Relaxed structures from a DFT study of one Mn atom on free-standing monolayer 1H-WS2 with two neighbouring S vacancies in the upper face

They can include metastable forms and reference structures, such as a clean host or a free molecule. Learned potentials proposed many of the starting structures, and made any amorphous part.

A slab (MnS52W27, net moment 1 μB), relaxed in r2SCAN+rVV10:
80
Lattice="14.2655 8.2362 0 -14.2655 8.2362 0 0 0 17" pbc="T T F"
S 0.933 14.979 6.708
S 0.794 4.232 6.94
S -0.816 12.265 6.947
S 2.428 12.262 6.947
S -2.499 15.005 6.901
S -2.397 4.135 7.04
S -10.277 6.872 7.013
S -11.839 9.582 6.981
S 0.803 9.579 7.042
S -5.553 4.12 7.121
S 4 4.093 7.105
S 5.585 6.842 7.141
S -7.155 6.873 7.124
S -3.998 6.87 7.111
S -0.812 6.886 7.067
S 2.418 6.885 7.07
S 8.731 6.868 7.135
S -8.74 9.635 7.133
S -5.59 9.596 7.141
S -2.413 9.588 7.078
S 4.009 9.576 7.084
S 7.155 9.592 7.131
S 10.292 9.626 7.077
S -4.026 12.295 7.066
S 5.581 12.331 7.075
S -7.136 12.34 7.153
S -0.784 1.161 7.31
Mn -0.694 15.336 8.126
W 0.906 2.394 8.445
W 0.839 13.269 8.396
W -12.001 7.701 8.459
W -2.387 13.229 8.534
W -2.406 2.317 8.617
W -0.794 5.03 8.59
W 2.386 5.045 8.609
W 0.803 7.776 8.621
W 10.363 7.82 8.632
W -0.781 10.506 8.591
W 2.388 10.504 8.6
W 3.937 13.261 8.567
W 3.89 2.265 8.65
W -7.15 5.034 8.671
W -3.958 5.039 8.661
W 5.549 5.018 8.71
W -8.777 7.784 8.66
W -5.574 7.772 8.697
W -2.391 7.78 8.653
W 3.982 7.774 8.67
W 7.161 7.771 8.706
W -7.156 10.516 8.72
W -3.973 10.51 8.671
W 5.555 10.518 8.666
W 8.734 10.525 8.686
W -5.525 13.259 8.689
W -0.561 0.603 9.604
S -2.069 15.134 10.042
S 0.791 4.085 10.121
S -10.479 6.845 10.115
S -0.716 12.425 10.064
S 2.313 12.412 10.089
S -5.548 4.132 10.234
S -2.33 4.1 10.203
S 3.899 4.089 10.222
S -0.782 6.847 10.176
S -7.196 6.862 10.241
S -3.958 6.859 10.238
S 2.371 6.854 10.201
S 8.811 6.873 10.235
S -8.816 9.593 10.244
S -2.345 9.62 10.204
S 0.798 9.614 10.171
S 3.949 9.622 10.214
S 10.372 9.609 10.246
S -3.896 12.364 10.206
S 5.492 12.373 10.196
S 5.556 6.861 10.26
S -12.473 9.266 10.292
S -5.552 9.6 10.262
S 7.144 9.618 10.251
S -7.12 12.356 10.272

A slab (MnS52W27, net moment 1 μB), relaxed in r2SCAN+rVV10:
80
Lattice="14.2655 8.2362 0 -14.2655 8.2362 0 0 0 17" pbc="T T F"
S 1.269 14.844 6.558
S 11.653 6.79 7.044
S -10.18 6.869 7.131
S -11.871 9.599 7.129
S 2.461 12.216 7.086
S -0.814 12.321 7.111
S -0.838 1.354 7.172
S 0.8 4.143 7.183
S -2.415 4.175 7.168
S -0.801 6.867 7.247
S -2.392 9.609 7.249
S 0.791 9.572 7.22
S 10.22 9.61 7.204
S 5.608 12.309 7.198
S -5.553 4.128 7.252
S 3.966 4.101 7.282
S 2.386 6.845 7.268
S 5.546 6.831 7.306
S -7.107 6.878 7.258
S -3.975 6.896 7.263
S 8.684 6.861 7.291
S 3.986 9.549 7.25
S -8.707 9.625 7.271
S -5.557 9.621 7.295
S 7.123 9.58 7.273
S -3.989 12.338 7.258
S -7.136 12.35 7.31
Mn -0.546 15.56 7.475
W -11.943 7.632 8.531
W 0.909 13.325 8.476
W 0.788 2.247 8.68
W -2.452 2.304 8.693
W 3.978 13.247 8.678
W -2.342 13.315 8.717
W -7.138 5.035 8.805
W -0.803 4.998 8.764
W 2.36 5.004 8.813
W -3.971 5.053 8.8
W -8.721 7.776 8.797
W -5.549 7.786 8.847
W -2.377 7.787 8.822
W 0.79 7.768 8.811
W 3.955 7.756 8.849
W 10.301 7.807 8.82
W -10.347 10.47 8.798
W -3.95 10.535 8.837
W -0.772 10.548 8.755
W 2.383 10.502 8.763
W 5.544 10.512 8.812
W 8.7 10.533 8.82
W 5.535 5.008 8.871
W 7.123 7.772 8.864
W -7.143 10.519 8.864
W -5.534 13.273 8.854
W 13.271 8.541 9.377
S -10.448 6.825 10.227
S -12.071 9.376 10.236
S -0.647 12.52 10.183
S 2.331 12.455 10.205
S 0.742 3.995 10.317
S -2.365 4.059 10.321
S 0.788 9.637 10.345
S 5.501 12.374 10.333
S -5.554 4.138 10.375
S 3.909 4.052 10.394
S -0.792 6.824 10.356
S 2.349 6.833 10.392
S 5.532 6.848 10.429
S -7.165 6.856 10.386
S -3.951 6.864 10.395
S 8.742 6.877 10.409
S 11.946 6.903 10.442
S -8.777 9.578 10.392
S -5.535 9.617 10.415
S -2.328 9.646 10.37
S 3.939 9.624 10.377
S 7.123 9.625 10.403
S 10.337 9.637 10.372
S -7.124 12.349 10.428
S -3.873 12.396 10.362

A slab (MnS52W27, net moment 5 μB), relaxed in r2SCAN+rVV10:
80
Lattice="14.2655 8.2362 0 -14.2655 8.2362 0 0 0 17" pbc="T T F"
S 1.117 14.508 5.671
Mn 0.597 15.62 7.378
S -0.746 1.253 8.02
S -2.384 4.086 8.12
S 0.808 4.089 8.12
S -11.922 9.547 8.115
S 10.32 9.619 8.14
S 2.317 12.449 8.146
S -2.309 15.112 8.141
S -5.555 4.129 8.174
S 3.959 4.099 8.195
S 7.133 4.131 8.213
S -10.356 6.904 8.151
S -7.152 6.889 8.191
S -3.968 6.879 8.18
S -0.796 6.881 8.155
S 2.378 6.867 8.176
S 5.545 6.87 8.2
S 8.732 6.876 8.192
S -8.733 9.626 8.204
S -5.553 9.631 8.209
S 0.785 9.642 8.17
S 3.948 9.638 8.178
S 7.135 9.62 8.184
S -2.372 9.652 8.186
S -3.949 12.382 8.204
S 5.536 12.376 8.171
S -0.756 12.454 8.159
W -2.282 2.229 9.638
W 0.722 2.21 9.628
W 3.911 2.26 9.747
W -7.143 5.05 9.739
W -3.949 5.021 9.719
W -0.789 5.002 9.677
W 2.36 5.013 9.727
W -12.027 7.719 9.671
W -2.371 7.796 9.732
W 0.788 7.792 9.725
W 3.949 7.799 9.746
W 10.357 7.807 9.722
W 5.539 10.548 9.738
W 8.741 10.536 9.73
W -0.775 10.586 9.733
W 2.352 10.582 9.723
W -2.333 13.328 9.743
W 3.919 13.319 9.703
W 0.776 13.51 9.662
W -0.721 15.979 9.669
W 5.533 5.036 9.764
W 8.73 5.057 9.766
W -8.756 7.796 9.751
W -5.553 7.787 9.756
W 7.142 7.795 9.753
W -7.146 10.536 9.773
W -3.953 10.551 9.762
S -2.32 4.031 11.233
S 0.735 4.015 11.232
S 2.29 12.489 11.245
S 2.178 1.269 11.252
S -5.535 4.127 11.292
S 3.921 4.095 11.309
S 7.13 4.138 11.329
S -0.79 6.835 11.267
S -10.428 6.89 11.268
S -7.158 6.873 11.31
S -3.944 6.853 11.294
S 2.355 6.856 11.292
S 5.538 6.884 11.313
S 8.76 6.905 11.305
S 12.023 6.966 11.284
S -8.766 9.612 11.321
S -5.543 9.619 11.324
S -2.348 9.64 11.302
S 0.791 9.642 11.286
S 7.145 9.636 11.301
S 10.421 9.631 11.255
S 3.935 9.654 11.295
S -3.926 12.396 11.317
S 5.509 12.389 11.285
S -0.703 12.493 11.271

A slab (MnS52W27, net moment 1 μB), relaxed in r2SCAN+rVV10:
80
Lattice="14.2655 8.2362 0 -14.2655 8.2362 0 0 0 17" pbc="T T F"
Mn 13.455 7.767 5.976
S -0.787 1.405 7.646
S 0.823 15.087 7.646
S 2.433 1.404 7.738
S 11.876 6.856 7.741
S -2.386 4.116 7.813
S 0.827 4.128 7.796
S -10.276 6.887 7.796
S 10.296 9.636 7.809
S -0.772 12.335 7.809
S 2.372 12.347 7.813
S -5.547 4.127 7.876
S 3.99 4.126 7.883
S 7.146 4.125 7.905
S -7.119 6.876 7.885
S -3.958 6.87 7.889
S -0.784 6.872 7.866
S 2.396 6.868 7.884
S 5.559 6.868 7.907
S 8.718 6.87 7.877
S -8.697 9.628 7.883
S -5.538 9.615 7.907
S -2.37 9.61 7.887
S 0.801 9.604 7.877
S 3.971 9.609 7.889
S 7.138 9.614 7.887
S -3.956 12.351 7.877
S 5.559 12.357 7.866
W 0.782 2.208 9.247
W -11.962 7.809 9.247
W 13.509 7.799 9.2
W -2.313 2.225 9.302
W 0.771 13.356 9.302
W 3.942 2.276 9.417
W -7.132 5.043 9.44
W -3.945 5.018 9.427
W -0.78 4.992 9.377
W 2.381 5.014 9.421
W 8.747 5.05 9.449
W -8.732 7.79 9.421
W -2.363 7.775 9.446
W 0.801 7.773 9.44
W 10.364 7.809 9.379
W -0.774 10.543 9.429
W 2.374 10.546 9.427
W 5.553 10.538 9.446
W 8.744 10.529 9.429
W -2.32 13.306 9.379
W 3.934 13.3 9.377
W 5.557 5.035 9.466
W -5.54 7.779 9.461
W 3.967 7.784 9.461
W 7.154 7.79 9.456
W -7.126 10.531 9.466
W -3.941 10.536 9.456
S 2.208 1.274 10.906
S -2.314 4.01 10.924
S 0.759 3.976 10.9
S -10.442 6.905 10.901
S 12.088 6.979 10.892
S 10.427 9.606 10.941
S -0.733 12.463 10.941
S 2.316 12.463 10.924
S -5.53 4.117 10.997
S 3.94 4.091 11.002
S 7.158 4.132 11.023
S -3.94 6.841 11.009
S -0.777 6.81 10.979
S 2.371 6.838 11.006
S -7.158 6.869 11.006
S 5.563 6.874 11.024
S 8.796 6.899 10.987
S -8.752 9.602 11.002
S -5.531 9.616 11.024
S -2.347 9.622 11.009
S 0.801 9.623 10.997
S 3.955 9.639 11.009
S 7.16 9.628 11.008
S -3.892 12.404 10.987
S 5.509 12.393 10.979

A slab (MnS52W27, net moment 1 μB), relaxed in r2SCAN+rVV10:
80
Lattice="14.2655 8.2362 0 -14.2655 8.2362 0 0 0 17" pbc="T T F"
Mn -13.43 8.708 5.952
S -0.81 1.36 7.664
S 0.78 15.077 7.667
S -2.395 4.104 7.838
S 0.813 4.121 7.81
S -10.28 6.863 7.81
S -11.837 9.627 7.764
S 10.299 9.619 7.842
S -0.775 12.332 7.844
S 2.366 12.331 7.84
S -2.368 15.095 7.767
S -5.548 4.114 7.901
S 3.991 4.119 7.904
S -7.121 6.865 7.907
S -3.96 6.863 7.912
S -0.789 6.867 7.889
S 2.393 6.857 7.907
S 5.562 6.858 7.931
S 8.728 6.859 7.905
S -8.693 9.617 7.904
S -5.536 9.609 7.931
S -2.371 9.606 7.915
S 0.798 9.596 7.902
S 3.972 9.595 7.913
S 7.142 9.6 7.914
S -3.951 12.35 7.905
S 5.561 12.339 7.889
S -7.117 12.352 7.93
W -0.772 16.019 9.228
W -2.311 2.221 9.333
W 0.762 2.204 9.261
W -11.964 7.775 9.263
W 0.779 13.347 9.336
W -0.788 4.986 9.397
W 2.375 4.999 9.439
W -8.739 7.778 9.44
W 10.372 7.792 9.409
W -10.319 10.504 9.44
W -2.322 13.308 9.41
W 3.934 13.282 9.398
W -7.134 5.031 9.462
W -3.949 5.011 9.451
W 5.556 5.024 9.488
W -5.543 7.771 9.484
W -2.366 7.769 9.471
W 0.799 7.763 9.462
W 3.967 7.771 9.484
W 7.158 7.778 9.482
W -7.127 10.52 9.488
W -3.941 10.531 9.483
W -0.774 10.536 9.458
W 2.374 10.531 9.452
W 5.554 10.523 9.47
W 8.746 10.518 9.457
W -5.518 13.276 9.477
S 0.751 3.963 10.918
S -10.447 6.888 10.92
S -12.066 9.495 10.914
S -2.177 15.206 10.934
S -2.318 4.008 10.95
S -5.533 4.109 11.022
S 3.936 4.078 11.023
S -3.944 6.835 11.033
S -0.781 6.802 11.002
S 2.368 6.822 11.026
S -7.163 6.86 11.026
S 5.562 6.861 11.048
S 8.796 6.887 11.016
S -8.756 9.59 11.023
S -5.533 9.607 11.048
S -2.348 9.614 11.035
S 0.801 9.61 11.022
S 3.956 9.623 11.033
S 7.161 9.616 11.034
S 10.431 9.599 10.969
S -7.111 12.356 11.048
S -3.894 12.396 11.016
S 2.322 12.445 10.952
S 5.51 12.379 11.002
S -0.728 12.455 10.97

A slab (MnS52W27, net moment 1 μB), relaxed in r2SCAN+rVV10:
80
Lattice="14.2655 8.2362 0 -14.2655 8.2362 0 0 0 17" pbc="T T F"
Mn -11.854 7.798 6.015
S -0.812 1.365 7.611
S 0.742 15.061 7.587
S 2.391 1.438 7.693
S 0.801 4.149 7.747
S -10.275 6.862 7.743
S 11.906 6.872 7.714
S 2.374 12.319 7.749
S -5.545 4.12 7.842
S -2.393 4.109 7.783
S 3.985 4.131 7.839
S -7.119 6.874 7.839
S -0.795 6.882 7.824
S 2.393 6.866 7.841
S 8.736 6.872 7.846
S -8.7 9.634 7.83
S -2.378 9.613 7.848
S 0.796 9.598 7.829
S 3.979 9.595 7.842
S 10.318 9.631 7.791
S -0.789 12.325 7.764
S 5.565 12.34 7.819
S -3.95 12.363 7.841
S 7.149 4.13 7.865
S -3.962 6.869 7.851
S 5.567 6.865 7.867
S -5.538 9.621 7.865
S 7.153 9.606 7.853
W 0.728 2.248 9.203
W -12.016 7.813 9.184
W 13.521 7.806 9.169
W 0.783 13.322 9.24
W -2.283 2.239 9.284
W -0.791 5.01 9.339
W -2.314 13.315 9.343
W 3.923 13.272 9.322
W 3.934 2.273 9.367
W -7.139 5.04 9.396
W -3.95 5.02 9.394
W 2.37 5.012 9.376
W 5.555 5.032 9.424
W 8.749 5.051 9.415
W -8.74 7.798 9.366
W -5.547 7.782 9.419
W -2.37 7.781 9.408
W 0.797 7.773 9.396
W 3.969 7.777 9.418
W 7.162 7.786 9.422
W 10.379 7.803 9.354
W -7.133 10.532 9.421
W -3.944 10.542 9.418
W -0.777 10.54 9.386
W 2.377 10.531 9.375
W 5.556 10.528 9.403
W 8.751 10.528 9.399
S 2.172 1.277 10.843
S -10.472 6.905 10.822
S -2.315 4.03 10.898
S 0.742 3.996 10.867
S -0.784 6.824 10.942
S 10.438 9.612 10.911
S 2.319 12.442 10.875
S 5.502 12.388 10.932
S -0.72 12.458 10.897
S -2.163 15.22 10.865
S -5.539 4.12 10.961
S 3.932 4.083 10.954
S 7.153 4.128 10.983
S -3.95 6.848 10.971
S 2.368 6.834 10.961
S -7.174 6.873 10.957
S 5.563 6.868 10.985
S 8.8 6.896 10.956
S -8.767 9.598 10.953
S -5.539 9.618 10.981
S -2.351 9.627 10.97
S 0.802 9.62 10.951
S 3.956 9.63 10.964
S 7.162 9.624 10.973
S -3.889 12.407 10.951

A slab (MnS52W27, net moment 5 μB), relaxed in r2SCAN+rVV10:
80
Lattice="14.2655 8.2362 0 -14.2655 8.2362 0 0 0 17" pbc="T T F"
S -0.756 1.919 6.558
S -2.538 14.941 7.042
S 2.398 1.4 7.129
S 0.88 4.23 7.131
S -2.435 4.268 7.085
S 10.284 9.615 7.111
S -5.559 4.143 7.22
S -10.257 6.865 7.183
S -0.781 6.947 7.198
S 7.146 9.605 7.249
S -0.812 12.29 7.203
S 2.43 12.301 7.168
S 5.568 12.353 7.246
S 0.776 15.077 7.172
S 4.003 4.128 7.27
S -7.123 6.888 7.268
S -3.982 6.921 7.25
S 2.423 6.886 7.258
S 5.574 6.857 7.295
S 8.711 6.857 7.257
S -8.71 9.629 7.282
S -5.555 9.632 7.306
S -2.386 9.623 7.272
S 0.819 9.607 7.252
S 4.005 9.589 7.263
S -3.961 12.334 7.291
S -7.117 12.361 7.309
Mn 13.224 8.225 7.476
W 0.659 2.321 8.531
W -2.251 2.37 8.475
W -0.783 5.066 8.678
W -11.904 7.803 8.68
W 10.381 7.795 8.716
W 0.79 13.204 8.692
W 3.915 2.285 8.798
W -7.122 5.045 8.811
W 2.394 5.039 8.797
W -3.958 5.057 8.763
W -8.731 7.786 8.813
W -5.55 7.791 8.849
W -2.369 7.789 8.812
W 0.812 7.781 8.805
W 3.989 7.782 8.847
W 7.169 7.793 8.836
W -0.773 10.513 8.82
W 2.411 10.515 8.8
W 5.576 10.529 8.822
W 8.77 10.537 8.755
W -2.333 13.262 8.819
W 3.948 13.286 8.764
W 5.56 5.035 8.863
W 8.749 5.051 8.854
W -7.14 10.534 8.87
W -3.952 10.527 8.864
W -0.212 15.464 9.378
S 2.107 1.339 10.236
S -2.293 4.036 10.205
S 0.708 4.019 10.227
S 10.54 9.66 10.183
S -5.505 4.109 10.345
S -0.778 6.821 10.333
S -10.414 6.889 10.317
S 2.354 12.402 10.321
S 3.927 4.091 10.391
S 7.153 4.137 10.428
S -3.94 6.843 10.376
S 2.376 6.846 10.386
S -7.153 6.862 10.392
S 5.582 6.878 10.415
S 8.82 6.928 10.361
S -8.781 9.603 10.393
S -5.548 9.611 10.429
S -2.348 9.601 10.403
S 0.827 9.602 10.375
S 3.99 9.627 10.394
S 7.21 9.641 10.37
S -3.918 12.376 10.408
S -0.73 12.378 10.372
S 5.535 12.382 10.356
S -2.295 15.138 10.442

A slab (MnS52W27, net moment 5 μB), relaxed in r2SCAN+rVV10:
80
Lattice="14.2655 8.2362 0 -14.2655 8.2362 0 0 0 17" pbc="T T F"
Mn 0.817 2.302 6.018
S -0.861 1.341 7.587
S 0.766 15.079 7.61
S -2.42 4.125 7.749
S 0.795 4.135 7.743
S -10.282 6.847 7.745
S 11.895 6.867 7.713
S -11.835 9.58 7.693
S -5.566 4.118 7.828
S 3.983 4.112 7.83
S -7.133 6.867 7.839
S -3.977 6.876 7.841
S -0.807 6.877 7.819
S 2.383 6.862 7.838
S 8.722 6.862 7.84
S -8.706 9.614 7.838
S 0.786 9.602 7.841
S 3.957 9.598 7.849
S 7.126 9.598 7.846
S 10.27 9.619 7.764
S -0.776 12.348 7.788
S 2.352 12.337 7.781
S 5.552 12.334 7.822
S -3.956 12.358 7.844
S 5.552 6.857 7.864
S -5.547 9.617 7.865
S -2.38 9.619 7.851
S -7.125 12.355 7.863
W -2.348 2.246 9.239
W 0.748 2.152 9.184
W -11.964 7.733 9.203
W -0.754 16.035 9.168
W -0.82 4.99 9.323
W 10.364 7.803 9.342
W 3.933 13.274 9.337
W 0.788 13.368 9.282
W -7.146 5.032 9.394
W -3.967 5.021 9.375
W 2.373 4.996 9.367
W 5.544 5.021 9.419
W 8.739 5.044 9.413
W -8.75 7.774 9.375
W -5.556 7.777 9.416
W -2.381 7.777 9.402
W 0.785 7.761 9.395
W 3.956 7.77 9.418
W 7.147 7.778 9.416
W -10.34 10.498 9.366
W -7.14 10.523 9.422
W -3.952 10.538 9.419
W -0.783 10.543 9.397
W 2.362 10.533 9.392
W 5.543 10.521 9.406
W 8.729 10.522 9.385
W -2.328 13.315 9.352
S 0.733 3.943 10.822
S -12.084 9.47 10.843
S -2.342 4.016 10.875
S -5.544 4.113 10.95
S -0.797 6.8 10.932
S -10.444 6.872 10.866
S 8.79 6.892 10.949
S 12.09 6.981 10.864
S 10.418 9.612 10.897
S 2.323 12.444 10.897
S 5.507 12.374 10.94
S -0.733 12.461 10.909
S 3.919 4.072 10.952
S 7.142 4.122 10.981
S -3.958 6.84 10.963
S 2.355 6.815 10.956
S -7.173 6.862 10.959
S 5.551 6.858 10.98
S -8.774 9.592 10.953
S -5.546 9.612 10.982
S -2.36 9.619 10.971
S 0.789 9.608 10.959
S 3.945 9.62 10.969
S 7.151 9.615 10.968
S -3.904 12.401 10.954

A slab (MnS52W27, net moment 1 μB), relaxed in r2SCAN+rVV10:
80
Lattice="14.2655 8.2362 0 -14.2655 8.2362 0 0 0 17" pbc="T T F"
S -0.813 1.421 6.729
S 0.771 15.089 6.804
S 2.36 1.413 6.897
S -2.409 4.125 6.918
S 0.8 4.119 6.928
S 11.861 6.849 6.864
S -10.289 6.857 6.922
S 10.289 9.623 6.927
S -0.824 12.335 6.927
S 2.397 12.326 6.916
S -5.561 4.12 6.991
S 3.961 4.108 7.023
S 7.12 4.117 7.039
S -7.145 6.875 7.01
S -3.984 6.876 7.005
S -0.807 6.881 6.979
S 2.378 6.856 7.007
S 5.546 6.851 7.034
S 8.712 6.863 7.008
S -8.741 9.622 7.022
S -5.569 9.618 7.034
S -2.397 9.616 7.008
S 0.781 9.604 6.991
S 3.964 9.591 7.006
S 7.132 9.597 7.007
S 5.558 12.34 6.985
S -3.978 12.356 7.01
W 13.473 7.869 8.287
W 0.689 2.227 8.399
W -2.313 2.253 8.406
W -11.963 7.776 8.397
W 0.786 13.291 8.418
W -3.965 5.021 8.541
W -0.806 5.005 8.493
W 10.36 7.802 8.507
W -0.796 10.542 8.547
W 2.366 10.533 8.539
W 8.735 10.525 8.547
W -2.347 13.313 8.511
W 3.938 13.274 8.502
W 3.899 2.266 8.564
W -7.143 5.034 8.559
W 2.354 5.01 8.555
W 5.533 5.024 8.6
W 8.723 5.044 8.583
W -8.759 7.778 8.554
W -5.563 7.778 8.583
W -2.387 7.778 8.563
W 0.781 7.772 8.555
W 3.952 7.772 8.583
W 7.143 7.78 8.583
W -7.157 10.524 8.599
W -3.966 10.536 8.583
W 5.546 10.521 8.565
S 2.149 1.269 10.046
S -2.336 4.026 10.039
S 0.718 4.003 10.038
S -10.437 6.869 10.047
S 12.084 6.985 10.028
S 10.424 9.618 10.048
S -5.542 4.113 10.114
S 3.912 4.088 10.139
S -3.961 6.842 10.125
S -0.801 6.82 10.097
S 2.348 6.84 10.128
S -7.173 6.86 10.128
S 8.784 6.897 10.116
S -8.781 9.591 10.136
S -2.367 9.62 10.128
S 0.785 9.618 10.109
S 3.944 9.625 10.125
S 7.154 9.62 10.129
S -3.917 12.399 10.118
S -0.75 12.448 10.068
S 2.331 12.422 10.055
S 5.513 12.37 10.102
S 7.133 4.124 10.158
S 5.546 6.867 10.15
S -5.555 9.611 10.151
Mn 0.64 15.201 10.271

A slab (MnS52W27, net moment 3 μB), relaxed in r2SCAN+rVV10:
80
Lattice="14.2655 8.2362 0 -14.2655 8.2362 0 0 0 17" pbc="T T F"
Mn 13.442 7.763 5.974
S -0.8 1.403 7.645
S 0.809 15.084 7.646
S 2.42 1.403 7.739
S 11.863 6.853 7.741
S -2.4 4.114 7.813
S 0.813 4.127 7.796
S -10.29 6.885 7.797
S 10.283 9.634 7.809
S -0.785 12.333 7.81
S 2.359 12.345 7.814
S -5.56 4.125 7.877
S 3.977 4.124 7.884
S 7.132 4.123 7.906
S -7.133 6.874 7.886
S -3.971 6.868 7.89
S -0.797 6.87 7.867
S 2.383 6.866 7.886
S 5.545 6.866 7.908
S 8.705 6.868 7.877
S -8.71 9.626 7.884
S -5.552 9.613 7.908
S -2.384 9.608 7.889
S 0.788 9.602 7.878
S 3.958 9.607 7.891
S 7.124 9.612 7.888
S -3.97 12.348 7.878
S 5.546 12.355 7.867
W 0.769 2.207 9.248
W -11.976 7.806 9.247
W 13.496 7.797 9.2
W -2.326 2.222 9.301
W 0.758 13.354 9.303
W 3.929 2.274 9.418
W -7.146 5.041 9.441
W -3.958 5.016 9.427
W -0.793 4.99 9.378
W 2.368 5.012 9.423
W -8.746 7.788 9.422
W -2.376 7.773 9.447
W 0.788 7.771 9.441
W 10.351 7.807 9.379
W -0.787 10.541 9.431
W 2.36 10.544 9.428
W 5.539 10.536 9.447
W 8.731 10.528 9.43
W -2.334 13.305 9.38
W 3.92 13.298 9.378
W 5.544 5.033 9.467
W 8.734 5.048 9.45
W -5.553 7.777 9.463
W 3.954 7.782 9.463
W 7.141 7.788 9.457
W -7.14 10.529 9.467
W -3.955 10.534 9.458
S 2.194 1.271 10.906
S -2.327 4.006 10.924
S 0.746 3.974 10.902
S -10.456 6.903 10.901
S 12.075 6.978 10.892
S 10.414 9.604 10.941
S -0.746 12.461 10.942
S 2.303 12.46 10.926
S -5.544 4.115 10.998
S 3.927 4.089 11.003
S 7.145 4.13 11.025
S -3.953 6.839 11.01
S -0.791 6.808 10.98
S 2.357 6.836 11.007
S -7.171 6.868 11.007
S 5.55 6.872 11.026
S 8.784 6.897 10.988
S -8.766 9.6 11.003
S -5.544 9.614 11.026
S -2.36 9.62 11.01
S 0.787 9.622 10.998
S 3.942 9.637 11.01
S 7.147 9.626 11.01
S -3.906 12.402 10.988
S 5.496 12.391 10.98

A slab (MnS52W27, net moment 3 μB), relaxed in r2SCAN+rVV10:
80
Lattice="14.2655 8.2362 0 -14.2655 8.2362 0 0 0 17" pbc="T T F"
Mn 0.804 0.467 5.953
S -0.84 1.353 7.667
S 0.751 15.07 7.664
S 2.398 1.388 7.763
S -2.425 4.098 7.839
S 0.783 4.118 7.809
S -10.311 6.859 7.809
S 11.867 6.853 7.766
S 10.27 9.614 7.843
S -0.807 12.325 7.841
S 2.336 12.326 7.837
S -5.578 4.109 7.901
S 3.96 4.114 7.903
S 7.117 4.112 7.929
S -7.152 6.86 7.906
S -3.991 6.857 7.912
S -0.82 6.862 7.887
S 2.363 6.852 7.905
S 5.532 6.853 7.93
S 8.698 6.855 7.904
S -8.725 9.612 7.903
S -5.567 9.603 7.93
S -2.402 9.601 7.913
S 0.767 9.591 7.9
S 3.942 9.591 7.911
S 7.112 9.595 7.913
S -3.983 12.344 7.903
S 5.53 12.335 7.888
W 13.464 7.772 9.227
W -2.339 2.217 9.335
W 0.73 2.204 9.261
W -11.997 7.774 9.26
W 0.746 13.34 9.332
W 3.916 2.264 9.44
W -0.818 4.981 9.397
W 2.345 4.995 9.439
W -8.77 7.773 9.439
W 10.342 7.786 9.41
W 2.343 10.526 9.45
W -2.354 13.301 9.408
W 3.902 13.277 9.397
W -7.165 5.026 9.461
W -3.98 5.006 9.451
W 5.526 5.019 9.487
W 8.716 5.035 9.476
W -5.574 7.766 9.483
W -2.397 7.763 9.469
W 0.768 7.758 9.461
W 3.937 7.766 9.483
W 7.127 7.773 9.482
W -7.158 10.515 9.487
W -3.973 10.525 9.481
W -0.805 10.53 9.455
W 5.523 10.518 9.47
W 8.715 10.513 9.457
S 2.168 1.255 10.913
S 0.72 3.961 10.918
S -10.48 6.884 10.917
S 12.058 6.962 10.933
S 2.289 12.44 10.949
S -2.348 4.004 10.951
S -5.564 4.104 11.021
S 3.905 4.074 11.022
S 7.123 4.115 11.047
S -3.975 6.83 11.032
S -0.812 6.798 11.001
S 2.337 6.818 11.025
S -7.195 6.855 11.025
S 5.531 6.856 11.047
S 8.766 6.881 11.015
S -8.787 9.585 11.022
S -5.564 9.602 11.047
S -2.379 9.609 11.033
S 0.77 9.606 11.02
S 3.925 9.619 11.032
S 7.13 9.611 11.034
S 10.401 9.594 10.969
S -3.925 12.39 11.015
S -0.759 12.449 10.968
S 5.478 12.374 11.001
